Relaxed crystal structures

ScHf2N2 (Immm), relaxed in r2SCAN:
{"group": "Immm", "cell": {"a": 3.246, "b": 4.443, "c": 9.736}, "sites": [["Sc", "2a", 0, 0, 0], ["Hf", "4i", 0, 0, 0.3205], ["N", "4j", 0.5, 0, 0.1667]]}

ScHf2N2 (Immm), relaxed in PBEsol:
{"group": "Immm", "cell": {"a": 3.225, "b": 4.435, "c": 9.612}, "sites": [["Sc", "2a", 0, 0, 0], ["Hf", "4i", 0, 0, 0.3208], ["N", "4j", 0.5, 0, 0.1665]]}
